Relaxed structures from a DFT study of these cases:
- an O vacancy with added N near the interface of amorphous Al2O3 on amorphous InGaZn4O7
- an O vacancy near the interface of amorphous Al2O3 on amorphous InGaZn4O7

They can include metastable forms and reference structures, such as a clean host or a free molecule. Learned potentials proposed many of the starting structures, and made any amorphous part.

A periodic cell (Al52Ga11In11NO154Zn44, charge +2, net moment 1 μB), relaxed in r2SCAN:
273
Lattice="11 0 0 0 11 0 0 0 25.5228" pbc="T T T"
O 2.186 0.315 0.045
Al 3.624 1.35 0.063
Zn 3.57 4.378 0.053
Zn 0.555 1.324 0.188
O 5.518 3.887 0.18
O 8.572 7.763 0.193
Zn 2.296 6.932 0.333
Al 10.685 4.58 0.357
Zn 10.536 7.909 0.427
Zn 5.101 8.646 0.396
Ga 6.655 0.509 0.508
O 7.01 9.738 0.598
In 7.57 5.833 0.665
O 3.217 8.826 0.794
Zn 8.629 2.32 1.409
O 3.004 5.593 1.454
O 6.031 7.212 1.461
O 3.966 1.877 1.722
O 10.431 1.562 1.837
O 6.889 1.372 2.121
O 7.769 3.999 2.066
O 0.873 7.612 2.101
In 7.763 8.472 2.133
O 10.852 4.477 2.157
In 5.718 3.197 2.265
Zn 4.476 6.512 2.38
Zn 1.356 5.716 2.569
O 8.716 6.63 2.608
Zn 2.372 8.88 2.611
Zn 10.724 10.901 2.777
O 9.556 9.374 2.988
Ga 3.061 0.951 3.053
O 1.685 10.669 3.063
Zn 0.335 2.777 3.167
O 4.884 4.869 3.335
Zn 10.482 7.663 3.511
In 8.954 4.821 3.636
O 3.821 7.908 3.626
O 6.979 9.617 3.688
Zn 6.336 0.616 3.837
O 2.16 2.417 3.826
O 4.413 10.977 3.84
O 5.515 2.48 4.385
O 1.96 5.479 4.449
Zn 5.28 8.956 4.427
In 3.422 3.856 4.641
Ga 8.691 10.019 4.627
O 10.201 3.362 4.727
O 10.319 0.177 4.805
Zn 5.748 5.767 4.831
O 0.959 8.387 4.849
O 9.957 6.324 5.065
Zn 2.635 7.312 5.074
Zn 1.099 10.344 5.12
O 7.567 5.016 5.273
O 7.722 0.464 5.382
O 6.362 7.39 5.596
Zn 4.331 0.548 5.702
In 0.387 4.834 5.74
Zn 9.452 1.577 5.912
Ga 8.145 6.86 5.919
O 8.922 8.663 5.861
In 6.466 3.245 6.143
O 4.66 4.641 6.081
O 2.476 0.238 6.189
O 5.119 9.779 6.195
O 1.846 3.574 6.642
In 10.786 7.982 6.576
O 3.338 7.759 6.833
Zn 6.687 10.802 6.918
Zn 1.52 1.653 6.965
O 5.435 1.458 7.061
O 8.207 2.475 7.145
Zn 5.393 8.194 7.264
O 0.607 6.19 7.41
Zn 2.811 9.612 7.43
O 0.809 9.481 7.519
O 10.714 1.492 7.573
O 8.712 6.846 7.747
Zn 4.695 5.118 7.939
O 6.275 4.049 8.193
Zn 2.375 6.798 8.178
O 6.74 9.538 8.406
Zn 9.727 2.875 8.546
Ga 1.987 3.821 8.494
O 5.595 6.749 8.524
Zn 4.238 1.193 8.574
Zn 0.069 10.855 8.631
Zn 6.992 2.344 8.768
Zn 7.307 5.626 8.849
O 2.575 2.123 8.916
Zn 10.225 5.733 8.865
O 3.883 10.299 8.927
O 3.132 5.12 9.088
In 8.391 8.479 9.164
O 0.388 4.027 9.348
O 8.794 4.47 9.342
O 9.519 10.155 9.662
O 2.37 7.756 9.795
O 5.699 1.404 9.93
O 8.556 2.043 10.054
Zn 5.689 10.216 10.059
O 10.366 7.177 10.171
O 1.168 10.988 10.267
O 7.512 7.059 10.423
Zn 5.521 7.284 10.389
In 2.847 9.619 10.688
Ga 8.543 0.367 10.781
Ga 1.024 7.304 10.915
In 2.158 1.711 11.009
Ga 8.411 3.683 11.094
Zn 3.512 5.115 11.099
O 4.761 8.837 11.245
O 6.592 3.919 11.329
Zn 0.37 4.384 11.293
O 7.186 10.306 11.297
Ga 5.416 2.473 11.391
Zn 10.79 10.025 11.407
O 3.721 3.221 11.566
Zn 8.962 6.937 11.74
O 3.495 0.313 11.818
O 9.601 4.957 11.822
O 1.684 5.786 11.892
O 4.919 6.15 11.933
O 1.17 8.788 11.993
O 0.693 2.681 12.127
O 9.713 0.407 12.189
O 9.395 8.623 12.655
Zn 6.459 5.32 12.754
O 8.449 2.683 12.873
Zn 4.759 7.861 12.985
Zn 7.76 9.608 13.012
O 5.64 1.617 13.114
Ga 10.167 1.97 13.11
Al 4.114 0.547 13.429
O 8.009 6.218 13.617
Al 1.976 6.09 13.69
Zn 0.027 8.573 13.655
Zn 9.599 5.166 13.784
O 3 7.514 13.843
Zn 4.249 3.34 13.978
Ga 7.083 2.444 14.093
O 6.348 8.31 14.124
O 3.171 1.732 14.225
Zn 1.521 2.715 14.176
O 0.3 6.635 14.233
O 0.225 1.2 14.345
O 6.14 4.097 14.309
O 2.642 4.544 14.271
O 4.215 9.982 14.349
O 10.532 3.679 14.396
O 7.2 10.645 14.582
O 1.228 9.599 14.813
Al 2.843 8.89 14.933
Al 7.599 7.31 14.976
Al 5.796 9.762 15.265
Al 0.363 10.986 15.528
O 7.78 1.92 15.728
O 9.165 7.796 15.81
Al 8.118 0.219 15.946
O 9.691 10.432 15.925
O 4.348 5.714 16.044
Al 10.893 6.825 16.02
O 4.55 3.247 16.117
Al 10.706 3.766 16.129
Al 5.894 4.777 16.051
Al 3.007 4.425 16.181
O 1.473 3.298 16.271
N 1.638 5.992 16.309
O 6.874 6.369 16.255
O 9.967 5.388 16.509
O 5.316 0.153 16.554
O 3.13 8.329 16.57
O 6.467 8.924 16.705
O 0.896 0.553 17.021
O 7.339 4.122 16.995
Al 9.709 9.031 16.998
Al 4.809 1.79 17.092
O 0.289 8.246 17.097
O 9.828 2.823 17.256
Al 1.592 2.007 17.54
Al 7.925 2.492 17.546
Al 8.463 5.362 17.537
Al 3.584 6.47 17.501
O 7.745 0.109 17.707
Al 6.447 7.497 17.84
O 3.265 1.543 17.931
Al 1.892 8.628 17.852
O 3.119 4.702 17.977
Al 6.101 10.291 17.995
O 6.124 2.327 18.199
O 5.071 6.563 18.481
O 7.797 6.629 18.591
O 2.438 7.183 18.648
O 9.422 9.456 18.688
O 2.226 10.039 18.817
O 1.076 2.947 18.934
O 8.744 1.94 19.15
Al 10.174 3.086 19.122
O 9.164 4.592 19.073
O 5.97 8.849 19.073
Al 3.329 0.35 19.249
O 5.09 0.152 19.337
Al 8.939 0.18 19.278
Al 2.51 4.17 19.534
Al 5.74 3.092 19.726
O 3.94 3.091 20.127
O 6.466 4.684 20.063
O 1.136 5.3 20.08
Al 5.21 5.923 20.13
O 0.723 8.422 20.109
Al 9.989 8.511 20.066
Al 8.204 5.626 20.168
O 10.669 0.273 20.256
Al 2.014 6.96 20.357
Al 1.179 10.152 20.415
O 9.364 6.987 20.486
Al 5.033 8.65 20.579
O 7.743 10.804 20.565
O 3.577 5.575 20.658
O 2.443 0.425 20.785
Al 6.099 0.35 20.888
O 10.518 3.05 20.96
O 3.3 8.339 20.983
O 5.921 2.077 21.162
O 5.861 7.174 21.206
Al 0.555 4.384 21.442
Al 10.74 1.444 21.678
O 9.52 9.193 21.651
O 5.289 9.985 21.676
Al 4.281 2.627 21.866
O 8.365 5.554 22.039
O 2.169 3.778 22.058
O 1.823 6.648 22.157
Al 9.031 7.303 22.207
Al 8.4 10.485 22.239
O 0.954 10.063 22.35
O 9.23 1.13 22.523
Al 3.283 5.339 22.529
Al 2.352 0.317 22.578
O 3.965 1.143 22.777
O 4.713 4.087 22.831
Al 2.967 8.08 22.762
O 1.067 1.611 22.947
O 6.833 0.326 23.006
O 10.779 4.831 22.985
O 7.635 7.943 23.025
Al 5.973 7.232 23.103
O 4.207 6.839 23.174
O 10.432 7.506 23.303
O 7.55 3.387 23.411
Al 8.951 4.587 23.355
Al 10.619 9.324 23.382
Al 5.067 10.568 23.403
O 3.251 9.854 23.507
Al 7.898 1.667 23.552
Al 0.808 6.362 23.674
Al 1.644 3.261 23.783
O 8.967 9.956 23.907
Al 6.041 4.223 24.014
O 2.284 5.097 24.112
O 5.758 8.876 24.113
O 6.529 5.889 24.231
O 1.931 7.874 24.241
Al 7.708 8.896 24.569
O 3.02 2.729 24.767
Al 2.126 9.574 25.034
O 5.051 0.416 25.102
O 0.393 3.159 25.117
O 9.074 4.739 25.142
O 0.301 9.562 25.098
O 8.028 1.481 25.279
O 0.353 6.147 25.451

A periodic cell (Al52Ga11In11NO154Zn44, charge +3), relaxed in r2SCAN:
273
Lattice="11 0 0 0 11 0 0 0 25.5228" pbc="T T T"
Zn 3.515 4.387 0.041
O 5.476 3.894 0.15
Zn 0.551 1.353 0.197
O 8.549 7.743 0.16
Al 10.666 4.575 0.35
Zn 2.211 7.019 0.431
Zn 5.084 8.645 0.389
Ga 6.631 0.493 0.509
Zn 10.494 7.895 0.458
O 6.986 9.722 0.571
In 7.544 5.809 0.679
O 3.203 8.877 0.787
Zn 8.602 2.306 1.403
O 2.971 5.599 1.417
O 5.999 7.194 1.418
O 3.918 1.885 1.662
O 10.413 1.56 1.809
O 6.855 1.362 2.11
O 7.742 3.975 2.057
O 10.84 4.458 2.141
O 0.883 7.595 2.09
In 7.737 8.442 2.115
In 5.689 3.188 2.251
Zn 4.451 6.506 2.363
Zn 1.346 5.674 2.582
O 8.684 6.588 2.555
Zn 2.377 8.899 2.631
Zn 10.681 10.886 2.739
O 9.541 9.341 2.942
Ga 3.052 0.958 3.022
O 1.659 10.687 2.992
Zn 0.323 2.758 3.166
O 4.868 4.867 3.298
Zn 10.488 7.667 3.517
In 8.942 4.802 3.627
O 3.8 7.898 3.607
O 6.955 9.582 3.645
Zn 6.305 0.609 3.837
O 2.151 2.409 3.813
O 4.386 10.974 3.804
O 5.464 2.496 4.368
O 1.956 5.446 4.442
Zn 5.27 8.943 4.423
In 3.442 3.826 4.631
Ga 8.656 10.004 4.591
O 10.197 3.351 4.711
O 10.297 0.158 4.761
Zn 5.756 5.74 4.797
O 0.954 8.393 4.832
O 9.96 6.312 5.023
Zn 1.086 10.351 5.041
Zn 2.623 7.279 5.06
O 7.676 0.432 5.337
O 7.571 4.995 5.269
O 6.368 7.372 5.538
Zn 4.296 0.509 5.684
In 0.379 4.817 5.732
O 8.932 8.645 5.815
Zn 9.427 1.554 5.877
Ga 8.146 6.856 5.887
In 6.45 3.229 6.149
O 4.655 4.652 6.064
O 2.43 0.198 6.168
O 5.07 9.745 6.196
In 10.787 7.979 6.567
O 1.81 3.541 6.662
O 3.287 7.697 6.817
Zn 1.481 1.626 6.92
Zn 6.661 10.768 6.882
O 5.406 1.442 7.032
O 8.204 2.439 7.127
Zn 5.348 8.111 7.192
O 0.581 6.161 7.407
Zn 2.835 9.575 7.388
O 10.717 1.419 7.604
O 0.837 9.364 7.631
O 8.714 6.849 7.723
Zn 4.683 5.109 7.927
O 6.237 4.004 8.209
Zn 2.328 6.816 8.202
O 6.801 9.625 8.431
Zn 4.223 1.161 8.537
Zn 9.713 2.824 8.488
Ga 1.96 3.796 8.506
O 5.605 6.742 8.512
Zn 6.977 2.274 8.709
Zn 7.301 5.61 8.748
Zn 0.085 10.792 8.652
Zn 10.251 5.717 8.871
O 3.842 10.29 8.924
O 2.589 2.118 8.959
O 3.11 5.104 9.074
In 8.356 8.455 9.136
O 8.805 4.45 9.24
O 0.4 3.998 9.428
O 9.549 10.072 9.724
O 5.697 1.362 9.908
O 2.422 7.673 9.885
Zn 5.713 10.207 10.033
O 8.582 2.012 10.086
O 10.398 7.104 10.236
O 1.139 10.921 10.331
O 7.536 7.033 10.437
Zn 5.549 7.282 10.354
In 2.853 9.599 10.684
Ga 8.543 0.307 10.754
Ga 8.423 3.714 10.939
In 2.121 1.674 10.977
Zn 3.514 5.157 11.014
Ga 1.045 7.262 10.976
O 4.778 8.842 11.207
O 7.184 10.3 11.344
Ga 5.455 2.432 11.35
O 6.648 3.852 11.375
Zn 0.371 4.373 11.368
Zn 10.772 9.893 11.442
O 3.782 3.258 11.624
O 9.563 4.893 11.814
Zn 8.976 6.886 11.761
O 3.448 0.332 11.852
O 4.913 6.128 11.921
O 1.693 5.762 12
O 1.171 8.715 12.096
O 9.666 0.29 12.238
O 0.675 2.618 12.163
Zn 6.421 5.275 12.733
O 9.423 8.502 12.793
Zn 4.875 7.893 12.913
Zn 7.822 9.607 13.028
O 5.671 1.579 13.085
Ga 10.159 1.83 13.063
O 8.536 2.758 13.113
Al 4.109 0.638 13.43
Zn 4.194 3.469 13.657
O 7.937 6.109 13.659
Al 2.131 6.151 13.729
Zn 9.227 4.716 13.754
O 3.176 7.572 13.841
Zn 0.041 8.441 13.798
Ga 7.042 2.363 14.146
Zn 1.498 2.78 14.135
O 6.388 8.363 14.092
O 3.213 1.872 14.243
O 6.055 4.025 14.328
O 4.236 10.09 14.337
O 10.766 3.98 14.442
O 2.682 4.591 14.365
O 0.118 1.364 14.511
O 7.242 10.678 14.607
O 0.777 6.772 14.705
Al 2.867 9.006 14.8
O 1.258 9.699 14.769
Al 7.559 7.287 14.957
Al 5.803 9.818 15.23
Al 0.368 0.024 15.535
O 7.773 1.908 15.812
O 8.946 7.84 15.926
Al 8.143 0.209 15.992
Al 5.911 4.784 16.038
O 4.278 5.71 15.994
O 9.734 10.449 15.964
Al 10.822 3.807 16.146
Al 3.132 4.293 16.146
O 6.691 6.426 16.211
O 1.57 3.272 16.322
O 4.628 3.338 16.381
Al 0.332 6.699 16.385
O 3.143 8.512 16.51
O 5.351 0.219 16.558
O 10.204 5.436 16.732
O 6.187 8.903 16.702
O 7.468 4.215 16.909
O 1.045 0.435 17.042
Al 9.669 9.003 16.983
Al 3.757 6.903 17.141
O 0.324 8.309 17.106
Al 4.891 1.795 17.19
O 9.903 2.873 17.244
Al 7.992 2.586 17.519
N 1.978 6.169 17.477
Al 1.631 1.959 17.578
Al 8.61 5.372 17.594
Al 1.872 8.915 17.733
O 7.75 10.927 17.714
Al 6.475 7.499 17.8
O 2.632 4.961 17.908
O 3.312 1.561 17.989
Al 6.072 10.261 17.987
O 6.247 2.37 18.228
O 4.984 6.638 18.394
O 2.336 7.217 18.49
O 7.802 6.612 18.559
O 9.495 9.431 18.694
O 2.339 10.041 18.912
O 1.106 2.919 18.977
O 8.802 1.875 19.051
Al 10.19 3.057 19.123
O 9.124 4.543 19.128
O 6.023 8.835 19.095
Al 8.937 0.124 19.244
O 5.141 0.181 19.343
Al 3.388 0.397 19.332
Al 5.789 3.123 19.728
Al 2.407 4.162 19.749
O 6.423 4.745 20.013
O 1.02 5.392 20.048
O 3.972 3.142 20.08
Al 5.146 5.964 20.052
O 0.753 8.44 20.118
Al 10.014 8.506 20.082
Al 8.159 5.642 20.179
O 10.7 0.281 20.262
Al 1.961 6.997 20.373
O 3.492 5.608 20.545
O 9.364 6.982 20.474
Al 1.194 10.177 20.479
Al 5.053 8.655 20.57
O 7.777 10.8 20.565
O 2.455 0.459 20.828
Al 6.149 0.352 20.927
O 10.474 3.069 20.944
O 3.302 8.304 20.918
O 5.947 2.097 21.146
O 5.839 7.153 21.165
Al 0.414 4.475 21.419
O 9.546 9.192 21.65
Al 10.733 1.468 21.669
O 5.272 9.989 21.655
Al 4.332 2.619 21.844
O 2.095 3.854 21.864
O 8.336 5.563 22.025
O 1.805 6.675 22.142
Al 9.029 7.308 22.203
Al 8.427 10.484 22.237
O 0.956 10.086 22.384
O 9.235 1.139 22.528
Al 3.248 5.353 22.489
Al 2.353 0.351 22.626
Al 2.97 8.083 22.75
O 3.986 1.158 22.764
O 4.68 4.11 22.769
O 6.829 0.329 22.948
O 1.075 1.67 22.894
O 10.719 4.853 22.987
O 7.619 7.962 22.981
O 4.199 6.823 23.113
Al 5.969 7.218 23.079
O 10.431 7.507 23.293
O 7.508 3.384 23.39
Al 8.885 4.606 23.372
Al 10.616 9.318 23.41
Al 5.066 10.544 23.396
Al 7.886 1.669 23.546
O 3.261 9.84 23.468
Al 1.612 3.283 23.731
Al 0.808 6.372 23.689
O 8.959 9.952 23.903
Al 5.997 4.228 23.996
O 2.234 5.065 24.019
O 5.738 8.857 24.088
O 6.535 5.88 24.189
O 1.952 7.858 24.24
Al 7.693 8.884 24.556
O 3.021 2.756 24.683
Al 2.117 9.574 25.011
O 5.042 0.414 25.069
O 0.389 3.172 25.087
O 9.047 4.724 25.146
O 0.297 9.528 25.112
O 7.998 1.468 25.266
O 2.163 0.35 25.398
O 0.337 6.142 25.442
Al 3.615 1.374 25.518

A periodic cell (Al52Ga11In11NO154Zn44, charge +2, net moment 1 μB), relaxed in r2SCAN:
273
Lattice="11 0 0 0 11 0 0 0 25.5228" pbc="T T T"
Al 3.623 1.358 0.026
Zn 3.531 4.368 0.043
Zn 0.557 1.334 0.213
O 5.489 3.873 0.176
O 8.573 7.75 0.198
Al 10.687 4.564 0.358
Zn 2.239 6.998 0.431
Zn 5.095 8.658 0.423
Ga 6.641 0.496 0.525
Zn 10.521 7.891 0.458
O 7.002 9.725 0.603
In 7.575 5.816 0.692
O 3.209 8.858 0.805
Zn 8.618 2.307 1.422
O 2.99 5.582 1.429
O 6.024 7.195 1.442
O 3.927 1.887 1.686
O 10.42 1.548 1.834
O 6.873 1.367 2.127
O 7.75 3.98 2.069
O 10.848 4.455 2.15
O 0.89 7.587 2.085
In 7.752 8.445 2.146
In 5.692 3.182 2.269
Zn 4.468 6.498 2.364
Zn 1.356 5.672 2.577
O 8.715 6.594 2.582
Zn 2.366 8.898 2.647
Zn 10.713 10.887 2.799
Ga 3.053 0.947 3.038
O 9.547 9.348 2.979
O 1.671 10.68 3.03
Zn 0.34 2.757 3.166
O 4.882 4.866 3.317
Zn 10.489 7.657 3.506
In 8.95 4.799 3.635
O 3.812 7.892 3.6
O 6.964 9.568 3.684
Zn 6.338 0.588 3.833
O 2.162 2.417 3.814
O 4.417 10.96 3.777
O 5.447 2.481 4.395
O 1.959 5.445 4.436
Zn 5.245 8.965 4.43
In 3.445 3.832 4.646
Ga 8.672 9.999 4.631
O 10.205 3.351 4.71
O 10.306 0.152 4.803
Zn 5.752 5.763 4.813
O 0.958 8.371 4.802
O 9.962 6.307 5.046
Zn 2.628 7.272 5.043
Zn 1.069 10.325 5.182
O 7.569 4.999 5.263
O 7.686 0.436 5.352
Zn 4.352 0.595 5.635
O 6.38 7.383 5.565
In 0.384 4.818 5.73
Zn 9.448 1.584 5.883
Ga 8.15 6.843 5.912
O 8.937 8.64 5.862
O 2.498 0.281 6.133
O 4.665 4.66 6.074
In 6.466 3.247 6.157
O 5.027 9.772 6.202
In 10.809 7.959 6.554
O 1.843 3.587 6.651
O 3.316 7.706 6.782
Zn 1.534 1.665 6.937
Zn 6.649 10.779 6.882
O 5.447 1.462 7.033
O 8.229 2.479 7.125
Zn 5.4 8.136 7.216
Zn 2.95 9.617 7.304
O 0.597 6.164 7.412
O 0.864 9.5 7.401
O 10.744 1.497 7.569
O 8.71 6.808 7.739
Zn 4.707 5.131 7.934
O 6.256 4.022 8.213
Zn 2.381 6.808 8.158
O 6.769 9.576 8.388
Zn 4.248 1.195 8.524
Zn 9.721 2.849 8.518
Ga 1.977 3.844 8.497
O 5.601 6.756 8.542
Zn 0.084 10.825 8.545
Zn 7.014 2.31 8.725
Zn 7.306 5.593 8.836
O 2.615 2.158 8.907
Zn 10.239 5.701 8.865
O 3.876 10.318 8.897
O 3.134 5.13 9.084
In 8.347 8.448 9.115
O 8.819 4.437 9.34
O 0.423 4.008 9.436
O 9.541 10.095 9.611
O 2.399 7.736 9.791
O 5.712 1.381 9.889
Zn 5.697 10.21 10.008
O 8.583 2.004 10.076
O 10.405 7.124 10.182
O 1.156 10.986 10.196
O 7.528 7.034 10.429
Zn 5.539 7.295 10.389
In 2.845 9.636 10.632
Ga 8.546 0.295 10.725
In 2.115 1.725 10.922
Ga 1.064 7.27 10.909
Zn 3.528 5.161 11.046
Ga 8.444 3.664 11.063
O 4.747 8.856 11.209
Ga 5.449 2.468 11.317
O 6.638 3.893 11.341
Zn 10.805 9.948 11.271
O 7.19 10.269 11.279
Zn 0.36 4.398 11.38
O 3.775 3.263 11.598
Zn 8.999 6.907 11.708
O 3.413 0.367 11.793
O 9.565 4.95 11.874
O 1.714 5.78 11.933
O 1.168 8.78 11.948
O 4.917 6.149 11.964
O 9.727 0.281 12.151
O 0.695 2.638 12.157
Zn 6.453 5.285 12.736
O 9.329 8.533 12.692
Zn 4.733 7.921 12.943
O 5.674 1.556 13.001
Ga 10.184 1.812 13.015
O 8.542 2.681 12.952
Zn 7.709 9.555 13.005
Al 4.106 0.646 13.361
Zn 10.988 8.603 13.601
Zn 4.218 3.476 13.692
Al 2.038 6.165 13.706
Zn 9.401 5.008 13.842
O 7.878 6.113 13.782
O 3.019 7.635 13.846
Ga 7.109 2.234 14.047
O 6.309 8.377 14.078
O 3.248 1.866 14.237
Zn 1.509 2.72 14.164
O 4.213 10.105 14.236
O 6.158 3.92 14.274
O 2.772 4.63 14.319
O 0.434 6.787 14.305
O 0.054 1.365 14.508
O 10.787 3.985 14.453
O 1.147 9.771 14.622
O 7.156 10.727 14.556
Al 2.781 9.112 14.821
Al 7.355 7.273 15.047
Al 5.714 9.833 15.219
Al 0.259 0.001 15.535
O 7.817 1.902 15.779
O 9.616 10.354 15.915
Al 8.05 0.17 15.999
Al 6.142 4.581 15.971
O 8.792 7.689 16.047
O 6.231 6.347 16.112
Al 0.295 6.841 16.065
Al 10.89 3.866 16.166
Al 2.945 4.327 16.248
O 1.561 3.167 16.299
O 4.641 3.536 16.291
N 1.961 5.98 16.26
O 3.346 6.256 16.27
O 5.357 0.269 16.527
O 3.075 8.976 16.491
O 10.347 5.515 16.726
O 6.277 8.903 16.654
O 7.678 4.286 16.82
O 0.858 0.478 17.048
O 0.296 8.323 17.022
Al 9.612 8.934 16.99
Al 4.865 1.886 17.118
O 9.946 2.946 17.261
Al 8.086 2.62 17.465
Al 1.595 1.911 17.585
Al 8.782 5.448 17.61
O 7.694 10.953 17.742
Al 6.307 7.423 17.768
Al 1.932 8.849 17.753
O 3.311 1.553 17.929
Al 6.017 10.245 17.957
O 6.249 2.49 18.132
O 3.023 4.543 18.116
Al 3.459 6.219 18.063
O 7.742 6.583 18.472
O 5.082 6.383 18.571
O 2.361 7.364 18.662
O 9.468 9.45 18.684
O 2.196 10.115 18.921
O 8.803 1.905 19.028
O 1.101 2.841 19.014
O 5.817 8.779 19.021
Al 10.23 3.059 19.143
O 9.22 4.598 19.14
Al 8.921 0.144 19.232
O 5.132 0.198 19.325
Al 3.356 0.399 19.308
Al 5.837 3.058 19.74
Al 2.495 4.04 19.757
O 6.539 4.646 20.139
O 1.1 5.348 20.059
Al 9.96 8.56 20.1
O 4.032 3.005 20.172
Al 8.185 5.624 20.181
O 0.677 8.464 20.227
O 10.661 0.289 20.288
Al 5.271 5.851 20.256
Al 1.881 7.067 20.38
O 9.255 7.051 20.451
Al 1.17 10.203 20.474
O 3.6 5.518 20.631
Al 5.003 8.61 20.591
O 7.782 10.781 20.57
O 2.469 0.464 20.848
Al 6.141 0.302 20.886
O 10.477 3.068 20.974
O 3.286 8.311 21.004
O 6.044 2.039 21.168
O 5.887 7.165 21.233
Al 0.472 4.451 21.427
Al 10.735 1.462 21.697
O 9.518 9.199 21.694
O 5.299 9.957 21.658
Al 4.427 2.561 21.895
O 2.119 3.815 21.912
O 8.401 5.56 22.039
O 1.818 6.641 22.154
Al 9.026 7.314 22.215
Al 8.419 10.495 22.267
O 0.944 10.112 22.405
O 9.229 1.144 22.549
Al 3.263 5.321 22.499
Al 2.364 0.336 22.63
O 4.027 1.111 22.795
O 4.727 4.071 22.807
Al 2.983 8.054 22.785
O 1.081 1.655 22.927
O 6.841 0.298 23.007
O 10.763 4.827 23.004
Al 5.979 7.226 23.142
O 7.638 7.94 23.051
O 4.215 6.796 23.156
O 10.447 7.499 23.289
O 7.533 3.386 23.412
Al 8.933 4.589 23.377
Al 10.622 9.319 23.414
Al 5.078 10.534 23.408
O 3.264 9.828 23.498
Al 7.884 1.666 23.565
Al 1.63 3.267 23.741
Al 0.819 6.355 23.692
O 8.975 9.96 23.938
Al 6.029 4.22 24.034
O 2.262 5.05 24.047
O 5.743 8.855 24.121
O 6.546 5.873 24.234
O 1.954 7.843 24.256
Al 7.718 8.893 24.593
O 3.037 2.729 24.695
Al 2.128 9.566 25.028
O 5.047 0.393 25.106
O 0.411 3.157 25.112
O 0.309 9.521 25.12
O 9.07 4.719 25.155
O 8.003 1.479 25.287
O 0.352 6.131 25.449
O 2.175 0.332 25.459
